Relaxed structures: Rh(001) on HfO2(210) (polar orthorhombic hafnia structure)

The metal film is strained to fit the substrate, and the learned potential PET-MAD placed it. DFT then relaxed the substrate's upper half and the film's two nearest planes, with the rest of the film rigid.

The substrate's slab alone (16 Hf and 32 O atoms), relaxed in r2SCAN+rVV10:
48
Lattice="0 5.0449 0 -11.3171 0 0 0 0 27.2643" pbc="T T F"
O -1.118 0.884 5.508
O -6.917 1.157 5.5
Hf -5.376 0.134 6.146
O -3.789 1.349 6.277
Hf -11.105 2.067 6.303
O -9.489 0.938 6.467
O -3.675 3.916 6.505
O -9.479 3.449 6.583
Hf -7.842 2.287 6.874
O -6.132 3.438 6.861
Hf -2.191 0.112 7.008
O -0.951 3.43 7.223
Hf -4.301 2.605 7.928
O -5.636 0.897 7.959
O -0.269 0.979 8.012
Hf -9.731 4.888 8.193
O -8.145 1.214 8.583
O -2.804 1.268 8.686
O -8.065 3.75 8.79
O -2.764 3.77 8.994
Hf -1.077 2.526 9.221
O -10.512 3.243 9.258
Hf -6.578 0.004 9.523
O -5.469 3.215 9.529
O -9.978 0.719 10.227
Hf -8.824 2.461 10.269
Hf -2.938 0.076 10.543
O -4.855 0.732 10.54
O -1.276 1.29 10.828
O -7.314 1.208 11.026
O -1.254 3.833 11.115
O -7.239 3.716 11.227
Hf -5.631 2.382 11.606
O -9.746 3.425 11.828
O -3.779 3.546 11.771
Hf -11.071 0.096 11.896
O -3.114 0.966 12.557
Hf -1.872 2.673 12.795
O -9.25 0.923 12.906
Hf -7.524 4.81 12.918
O -5.9 0.946 13.217
O -0.392 1.417 13.306
O -5.874 3.48 13.33
O -0.257 3.894 13.53
Hf -4.266 4.628 13.467
Hf -9.996 2.667 13.642
O -2.933 3.461 14.286
O -8.461 3.691 14.293

The strained film alone (32 Rh atoms), relaxed in r2SCAN+rVV10:
32
Lattice="0 5.0449 0 -11.3171 0 0 0 0 27.2643" pbc="T T F"
Rh -8.916 0.319 16.574
Rh -6.087 0.319 16.574
Rh -3.257 0.319 16.574
Rh -0.428 0.319 16.574
Rh -8.916 2.842 16.574
Rh -6.087 2.842 16.574
Rh -3.257 2.842 16.574
Rh -0.428 2.842 16.574
Rh -10.329 1.58 18.411
Rh -7.5 1.58 18.411
Rh -4.671 1.58 18.411
Rh -1.841 1.58 18.411
Rh -10.329 4.103 18.411
Rh -7.5 4.103 18.411
Rh -4.671 4.103 18.411
Rh -1.841 4.103 18.411
Rh -8.915 0.319 20.309
Rh -6.086 0.319 20.309
Rh -3.257 0.319 20.309
Rh -0.427 0.319 20.309
Rh -8.915 2.842 20.309
Rh -6.086 2.842 20.309
Rh -3.257 2.842 20.309
Rh -0.427 2.842 20.309
Rh -10.33 1.58 22.203
Rh -7.5 1.58 22.203
Rh -4.671 1.58 22.203
Rh -1.842 1.58 22.203
Rh -10.33 4.103 22.203
Rh -7.5 4.103 22.203
Rh -4.671 4.103 22.203
Rh -1.842 4.103 22.203
